Relaxed structures: R-3m B13C2(01-12) on Pnma CaZrO3(001)

3 cells of B13C2(01-12) on 2 of CaZrO3(001), with [2-1-10] along [100]; the film is strained by +2.9% and +2.1% in the plane and −2.0% along its normal. The learned potential PET-MAD placed the film on the substrate, for up to three pairs of terminations. DFT then relaxed up to 6 Å on each side of the interface, with the rest of the substrate held and the rest of the film rigid, and the same atoms of each slab alone.

The interface (117 B, 18 C, 28 Ca, 84 O and 28 Zr atoms), relaxed in r2SCAN+rVV10:
275
Lattice="5.7655 0 0 0 15.9971 0 0 0 43.2" pbc="T T F"
O 2.029 0.068 6.779
O 2.03 3.935 6.781
O 2.029 8.067 6.779
O 2.03 11.934 6.781
O 5.543 6.001 6.97
O 5.543 13.999 6.97
Ca 3.173 6.002 7.288
Ca 3.173 14 7.288
Ca 3.115 2.001 7.501
Ca 3.115 9.999 7.501
O 5.495 2.001 7.568
Zr 0.277 4.067 7.607
Zr 0.278 7.933 7.606
O 5.495 9.999 7.568
Zr 0.277 12.066 7.607
Zr 0.278 15.931 7.606
O 4.092 4.366 8.709
O 4.093 7.634 8.71
O 4.092 12.365 8.709
O 4.093 15.633 8.71
O 1.03 4.343 9.412
O 1.03 7.654 9.411
O 1.03 12.341 9.412
O 1.03 15.653 9.411
O 2.599 2 9.734
O 2.599 9.998 9.734
Zr 2.924 0.001 10.341
Zr 2.924 3.998 10.341
Ca 5.446 5.999 10.324
Zr 2.924 8 10.341
Zr 2.924 11.996 10.341
Ca 5.446 13.998 10.324
Ca 0.325 2 10.498
Ca 0.325 9.998 10.498
O 3.122 5.999 10.954
O 3.122 13.998 10.954
O 4.588 0.486 11.496
O 4.587 3.514 11.496
O 4.588 8.484 11.496
O 4.587 11.513 11.496
O 1.732 0.454 12.06
O 1.732 3.545 12.06
O 1.732 8.453 12.06
O 1.732 11.544 12.06
O 0.239 5.999 12.559
O 0.239 13.998 12.559
Ca 3.185 2 13.082
Ca 3.185 9.998 13.082
Zr 0 0 13.157
Zr 0 3.999 13.157
Ca 2.581 5.999 13.232
Zr 0 7.999 13.157
Zr 0 11.998 13.157
Ca 2.581 13.998 13.232
O 5.527 2 13.754
O 5.527 9.998 13.754
O 4.034 4.454 14.253
O 4.034 7.544 14.253
O 4.034 12.452 14.253
O 4.034 15.543 14.253
O 1.151 4.454 14.846
O 1.151 7.544 14.846
O 1.151 12.452 14.846
O 1.151 15.543 14.846
O 2.644 2 15.345
O 2.644 9.998 15.345
Zr 2.883 0 15.943
Zr 2.883 3.999 15.943
Ca 5.464 5.999 15.868
Zr 2.883 7.999 15.943
Zr 2.883 11.998 15.943
Ca 5.464 13.998 15.868
Ca 0.302 2 16.018
Ca 0.302 9.998 16.018
O 3.122 5.999 16.54
O 3.122 13.998 16.54
O 4.615 0.454 17.039
O 4.615 3.545 17.039
O 4.615 8.453 17.039
O 4.615 11.544 17.039
O 1.732 0.454 17.632
O 1.732 3.545 17.632
O 1.732 8.453 17.632
O 1.732 11.544 17.632
O 0.239 5.999 18.131
O 0.239 13.998 18.131
Zr 0 0 18.729
Ca 3.185 2 18.654
Zr 0 3.999 18.729
Zr 0 7.999 18.729
Ca 3.185 9.998 18.654
Zr 0 11.998 18.729
Ca 2.581 5.999 18.804
Ca 2.581 13.998 18.804
O 5.527 2 19.326
O 5.527 9.998 19.326
O 4.034 4.454 19.825
O 4.034 7.544 19.825
O 4.034 12.452 19.825
O 4.034 15.543 19.825
O 1.166 4.435 20.408
O 1.153 12.447 20.41
O 1.196 15.5 20.383
O 1.107 7.579 20.453
O 2.677 1.999 20.935
O 2.636 9.997 20.906
Ca 5.446 5.923 21.434
Zr 2.908 3.979 21.527
Zr 2.845 8.022 21.483
Zr 2.883 12.002 21.505
Ca 5.487 14.008 21.468
Zr 2.898 15.994 21.479
Ca 0.252 10.022 21.613
Ca 0.272 2.073 21.664
O 3.065 6.036 21.974
O 3.105 13.975 22.08
O 4.759 0.179 22.447
O 4.718 3.805 22.5
O 4.496 8.5 22.739
O 4.588 11.56 22.703
O 1.639 11.502 23.114
O 1.805 0.465 23.195
O 1.769 3.608 23.272
O 1.622 8.418 23.298
O 0.133 6.063 23.708
O 0.367 13.96 23.771
Ca 2.611 6.08 24.142
Zr 0.055 0.033 24.193
O 5.408 2.002 24.345
Zr 5.618 7.955 24.349
Ca 3.012 10.043 24.258
Ca 2.67 14.03 24.299
Zr 5.761 4.025 24.363
Zr 0.035 12.005 24.37
Ca 3.038 2.011 24.55
O 5.153 9.996 25.006
O 3.868 4.435 25.16
O 4.034 12.587 25.287
O 3.806 7.572 25.404
O 4.074 15.606 25.467
C 1.583 15.904 26.01
C 1.553 5.048 26.059
C 1.453 10.815 26.163
B 3 4.332 26.289
B 0.156 9.868 26.259
B 2.967 15.257 26.462
B 4.396 7.208 26.694
B 1.047 12.167 26.738
B 4.473 12.52 26.674
B 1.492 1.089 26.834
B 0.323 4.599 26.848
B 1.522 6.275 26.811
B 0.412 15.344 26.826
B 4.515 0.271 26.901
B 4.431 1.994 27.01
B 0.127 8.302 27.132
B 2.599 10.431 27.066
B 4.548 5.555 27.188
B 2.999 2.908 27.329
B 4.365 10.908 27.285
B 0.185 13.684 27.294
B 0.094 2.967 27.367
B 2.884 13.807 27.422
C 1.51 7.533 27.586
B 2.853 8.267 27.574
C 1.532 2.259 27.683
C 1.579 13.043 27.803
B 5.361 9.776 28.041
B 3.478 4.499 28.111
B 3.556 15.268 28.138
B 4.453 8.156 28.23
B 3.526 9.729 28.152
B 4.398 13.561 28.239
B 5.274 15.181 28.162
B 5.288 4.438 28.277
B 4.387 2.959 28.425
B 1.537 1.427 29.11
B 1.54 6.747 29.109
B 1.54 12.108 29.122
B 2.443 5.188 29.316
B 0.603 10.516 29.315
B 2.385 10.55 29.326
B 0.651 15.864 29.334
B 2.455 15.854 29.34
B 0.647 5.217 29.36
C 4.43 7.447 29.69
C 4.417 12.786 29.687
C 4.414 2.079 29.768
B 0.075 1.378 30.13
B 2.995 1.384 30.134
B 0.081 6.73 30.125
B 3.003 6.712 30.119
B 0.065 12.048 30.119
B 3.001 12.058 30.124
B 1.543 4.162 30.549
B 1.52 9.491 30.54
B 1.529 2.383 30.64
B 4.426 3.285 30.573
B 1.529 7.715 30.64
B 4.426 8.617 30.573
B 1.529 13.047 30.64
B 4.426 13.949 30.573
B 1.538 14.827 30.55
B 0.06 5.173 31.042
B 3.013 5.187 31.044
B 0.06 10.506 31.042
B 3.013 10.519 31.044
B 0.06 15.838 31.042
B 3.013 15.851 31.044
C 4.419 4.455 31.421
C 4.419 9.788 31.421
C 4.419 15.12 31.421
B 0.636 1.364 31.831
B 2.443 1.352 31.831
B 0.636 6.696 31.831
B 2.443 6.684 31.831
B 0.636 12.029 31.831
B 2.443 12.017 31.831
B 1.531 5.12 32.079
B 1.531 10.453 32.079
B 1.531 15.785 32.079
B 4.416 3.64 32.812
B 4.416 8.972 32.812
B 4.416 14.305 32.812
B 3.497 2.07 33.022
B 5.34 2.07 33.02
B 3.497 7.402 33.022
B 5.34 7.402 33.02
B 3.497 12.734 33.022
B 5.34 12.735 33.02
C 1.534 4.339 33.498
C 1.534 9.672 33.498
C 1.534 15.004 33.498
B 0.128 3.594 33.804
B 2.939 3.595 33.807
B 0.128 8.926 33.804
B 2.939 8.927 33.807
B 0.128 14.259 33.804
B 2.939 14.26 33.807
B 4.419 1.032 34.26
B 4.417 4.606 34.311
B 4.419 6.364 34.26
B 4.417 9.938 34.311
B 4.419 11.697 34.26
B 4.417 15.271 34.311
B 1.536 5.276 34.643
B 1.536 10.608 34.643
B 1.536 15.941 34.643
B 0.148 2.068 34.724
B 2.923 2.071 34.725
B 0.148 7.401 34.724
B 2.923 7.404 34.725
B 0.148 12.733 34.724
B 2.923 12.736 34.725
C 1.534 1.407 35.158
C 1.534 6.739 35.158
C 1.534 12.072 35.158
B 5.307 3.604 35.544
B 5.307 8.936 35.544
B 5.307 14.268 35.544
B 4.419 2.146 35.567
B 3.528 3.602 35.55
B 4.419 7.479 35.567
B 3.528 8.934 35.55
B 4.419 12.811 35.567
B 3.528 14.267 35.55
B 1.561 0.424 36.333
B 1.561 5.757 36.333
B 1.561 11.089 36.333
B 0.76 4.319 36.419
B 0.76 9.652 36.419
B 0.76 14.984 36.419
B 2.335 4.343 36.457
B 2.335 9.676 36.457
B 2.335 15.008 36.457

The strained slab of R-3m B13C2(01-12) alone (117 B and 18 C atoms), relaxed in r2SCAN+rVV10:
135
Lattice="5.7655 0 0 0 15.9971 0 0 0 24" pbc="T T F"
C 1.548 5.006 6.734
C 1.548 10.339 6.734
C 1.548 15.671 6.734
B 0.174 4.605 7.215
B 2.925 4.604 7.215
B 0.174 9.936 7.214
B 2.925 9.938 7.215
B 0.173 15.271 7.213
B 2.924 15.268 7.216
B 1.554 0.972 7.333
B 1.554 6.304 7.333
B 1.557 11.637 7.333
B 4.431 0.167 7.607
B 4.43 5.499 7.607
B 4.429 10.832 7.607
B 4.442 1.834 7.802
B 4.444 7.167 7.802
B 4.45 12.498 7.802
B 0.143 2.962 8.058
B 2.953 2.97 8.063
B 0.142 8.293 8.057
B 2.952 8.303 8.064
B 0.142 13.624 8.055
B 2.952 13.638 8.066
C 1.552 2.204 8.177
C 1.553 7.537 8.177
C 1.555 12.869 8.177
B 3.543 4.498 8.834
B 5.322 4.495 8.831
B 3.543 9.83 8.834
B 5.321 9.827 8.83
B 3.545 15.165 8.834
B 5.323 15.158 8.831
B 4.429 2.945 9.07
B 4.429 8.277 9.07
B 4.429 13.61 9.07
B 1.548 1.395 9.758
B 1.548 6.727 9.758
B 1.548 12.059 9.758
B 0.655 5.168 10.022
B 2.444 5.171 10.024
B 0.655 10.501 10.022
B 2.444 10.504 10.025
B 0.655 15.833 10.022
B 2.444 15.836 10.025
C 4.432 2.078 10.435
C 4.432 7.411 10.435
C 4.432 12.743 10.435
B 0.088 1.371 10.801
B 3.009 1.376 10.801
B 0.088 6.704 10.801
B 3.009 6.708 10.801
B 0.088 12.036 10.801
B 3.009 12.04 10.801
B 1.548 4.161 11.248
B 1.548 9.494 11.248
B 1.549 14.826 11.248
B 1.542 2.377 11.323
B 4.44 3.279 11.257
B 1.542 7.71 11.323
B 4.44 8.612 11.257
B 1.542 13.042 11.323
B 4.44 13.944 11.257
B 0.074 5.168 11.725
B 3.026 5.181 11.728
B 0.074 10.5 11.725
B 3.026 10.514 11.728
B 0.074 15.833 11.725
B 3.026 15.846 11.728
C 4.433 4.45 12.104
C 4.433 9.782 12.104
C 4.433 15.115 12.104
B 2.457 1.347 12.514
B 0.65 1.359 12.514
B 0.65 6.691 12.514
B 2.457 6.679 12.514
B 0.65 12.023 12.514
B 2.457 12.011 12.514
B 1.545 5.115 12.762
B 1.545 10.447 12.762
B 1.545 15.779 12.762
B 4.43 3.634 13.496
B 4.43 8.967 13.496
B 4.43 14.299 13.496
B 3.511 2.064 13.705
B 5.353 2.064 13.703
B 3.511 7.397 13.705
B 5.353 7.397 13.703
B 3.511 12.729 13.705
B 5.353 12.729 13.703
C 1.547 4.334 14.181
C 1.547 9.666 14.181
C 1.547 14.999 14.181
B 0.142 3.588 14.488
B 2.953 3.59 14.49
B 0.142 8.921 14.488
B 2.953 8.922 14.49
B 0.142 14.253 14.488
B 2.953 14.254 14.49
B 4.433 1.026 14.944
B 4.433 6.359 14.944
B 4.433 11.691 14.944
B 4.43 4.6 14.994
B 4.43 9.933 14.994
B 4.43 15.265 14.994
B 1.549 5.271 15.326
B 1.549 10.603 15.326
B 1.549 15.935 15.326
B 0.162 2.063 15.407
B 2.936 2.066 15.408
B 0.162 7.395 15.407
B 2.936 7.398 15.408
B 0.162 12.727 15.407
B 2.936 12.73 15.408
C 1.548 1.401 15.841
C 1.548 6.734 15.841
C 1.548 12.066 15.841
B 3.542 3.596 16.234
B 5.321 3.598 16.227
B 3.542 8.929 16.234
B 5.321 8.931 16.227
B 3.542 14.261 16.234
B 5.321 14.263 16.227
B 4.432 2.141 16.25
B 4.432 7.473 16.25
B 4.432 12.805 16.25
B 1.575 0.419 17.016
B 1.575 5.751 17.016
B 1.575 11.084 17.016
B 0.773 4.314 17.102
B 2.349 4.338 17.14
B 0.773 9.646 17.102
B 2.349 9.67 17.14
B 0.773 14.978 17.102
B 2.349 15.002 17.14
